Relaxed structures: P-6m2 WC(11-20) on Pm-3m FeNi3(111)

3 cells of WC(11-20) on 2 of FeNi3(111), with [1-100] along [10-1]; the film is strained by +1.0% and −1.5% in the plane and +0.2% along its normal. The learned potential PET-MAD placed the film on the substrate, for up to three pairs of terminations. DFT then relaxed up to 6 Å on each side of the interface, with the rest of the substrate held and the rest of the film rigid, and the same atoms of each slab alone.

The interface (24 C, 12 Fe, 36 Ni and 24 W atoms), relaxed in r2SCAN+rVV10:
96
Lattice="4.9563 0 0 0 8.5845 0 0 0 35.84" pbc="T T F"
Ni 0 1.431 6.84
Fe 2.478 1.431 6.84
Ni 1.239 3.577 6.84
Ni 3.717 3.577 6.84
Fe 0 5.723 6.84
Ni 2.478 5.723 6.84
Ni 1.239 7.869 6.84
Ni 3.717 7.869 6.84
Ni 1.239 0.715 8.864
Ni 3.717 0.715 8.864
Fe 0 2.861 8.864
Ni 2.478 2.861 8.864
Ni 1.239 5.008 8.864
Ni 3.717 5.008 8.864
Ni 0 7.154 8.864
Fe 2.478 7.154 8.864
Fe 0 0 10.887
Ni 2.478 0 10.887
Ni 1.239 2.146 10.887
Ni 3.717 2.146 10.887
Ni 0 4.292 10.887
Fe 2.478 4.292 10.887
Ni 1.239 6.438 10.887
Ni 3.717 6.438 10.887
Fe 2.478 1.439 12.899
Ni 0.005 1.459 12.877
Ni 1.237 3.592 12.924
Ni 3.723 3.585 12.923
Fe 0.003 5.74 12.924
Ni 2.484 5.711 12.902
Ni 1.241 7.882 12.888
Ni 3.724 7.871 12.88
Ni 3.752 0.739 14.824
Ni 1.202 0.759 14.867
Ni 2.475 2.86 14.926
Fe 2.477 7.118 14.865
Ni 0.019 7.199 14.928
Fe 0.013 2.904 15.02
Ni 1.228 5.039 14.966
Ni 3.752 5.016 14.966
Ni 2.516 8.578 16.636
Fe 2.473 4.275 16.829
Ni 3.736 2.022 16.898
Ni 3.73 6.528 16.898
Ni 1.242 2.079 17.018
Ni 1.207 6.47 17.021
Ni 4.939 4.294 17.437
Fe 0.125 8.581 17.449
C 1.209 7.173 18.947
W 2.784 0.014 18.963
C 1.212 1.439 18.957
W 2.767 2.886 18.999
C 1.2 4.306 18.956
W 2.764 5.726 18.996
W 0.313 0.014 20.326
W 0.311 2.879 20.335
W 0.311 5.736 20.333
C 3.622 1.441 20.374
C 3.612 4.308 20.396
C 3.621 7.172 20.371
W 2.787 0.015 21.83
C 1.124 1.448 21.807
W 2.781 2.877 21.84
C 1.12 4.308 21.811
W 2.781 5.739 21.84
C 1.125 7.167 21.807
W 0.305 0.015 23.263
C 3.608 1.444 23.278
W 0.305 2.876 23.265
C 3.606 4.308 23.282
W 0.305 5.739 23.265
C 3.608 7.17 23.278
W 2.783 0.016 24.729
C 1.124 1.445 24.725
W 2.783 2.877 24.729
C 1.124 4.307 24.725
W 2.783 5.739 24.729
C 1.124 7.168 24.725
W 0.312 0.015 26.174
C 3.604 1.444 26.175
W 0.312 2.876 26.174
C 3.604 4.306 26.175
W 0.312 5.738 26.174
C 3.604 7.167 26.175
C 1.14 1.444 27.646
C 1.14 4.305 27.646
C 1.14 7.167 27.646
W 2.79 0.016 27.677
W 2.79 2.877 27.677
W 2.79 5.739 27.677
C 3.725 1.442 28.948
C 3.725 4.304 28.948
C 3.725 7.165 28.948
W 0.217 0.013 28.983
W 0.217 2.875 28.983
W 0.217 5.737 28.983

The strained slab of P-6m2 WC(11-20) alone (24 C and 24 W atoms), relaxed in r2SCAN+rVV10:
48
Lattice="4.9563 0 0 0 8.5845 0 0 0 23.04" pbc="T T F"
W 2.73 0.018 6.532
W 2.73 2.879 6.532
W 2.73 5.74 6.532
C 1.282 1.448 6.571
C 1.282 4.31 6.571
C 1.282 7.171 6.571
W 0.337 0.018 7.874
C 3.649 1.448 7.882
W 0.337 2.879 7.874
C 3.649 4.31 7.882
W 0.337 5.74 7.874
C 3.649 7.171 7.882
C 1.155 1.448 9.347
C 1.155 4.31 9.347
C 1.155 7.171 9.347
W 2.815 0.018 9.352
W 2.815 2.879 9.352
W 2.815 5.74 9.352
W 0.329 0.018 10.793
C 3.633 1.448 10.805
W 0.329 2.879 10.793
C 3.633 4.31 10.805
W 0.329 5.74 10.793
C 3.633 7.171 10.805
W 2.809 0.018 12.255
C 1.15 1.448 12.251
W 2.809 2.88 12.255
C 1.15 4.309 12.251
W 2.809 5.741 12.255
C 1.15 7.171 12.251
W 0.339 0.017 13.7
C 3.631 1.446 13.701
W 0.339 2.878 13.7
C 3.631 4.308 13.701
W 0.339 5.74 13.7
C 3.631 7.169 13.701
W 2.816 0.018 15.203
C 1.166 1.446 15.172
W 2.816 2.879 15.203
C 1.166 4.307 15.172
W 2.816 5.741 15.203
C 1.166 7.169 15.172
W 0.244 0.016 16.509
C 3.752 1.445 16.474
W 0.244 2.877 16.509
C 3.752 4.306 16.474
W 0.244 5.739 16.509
C 3.752 7.168 16.474
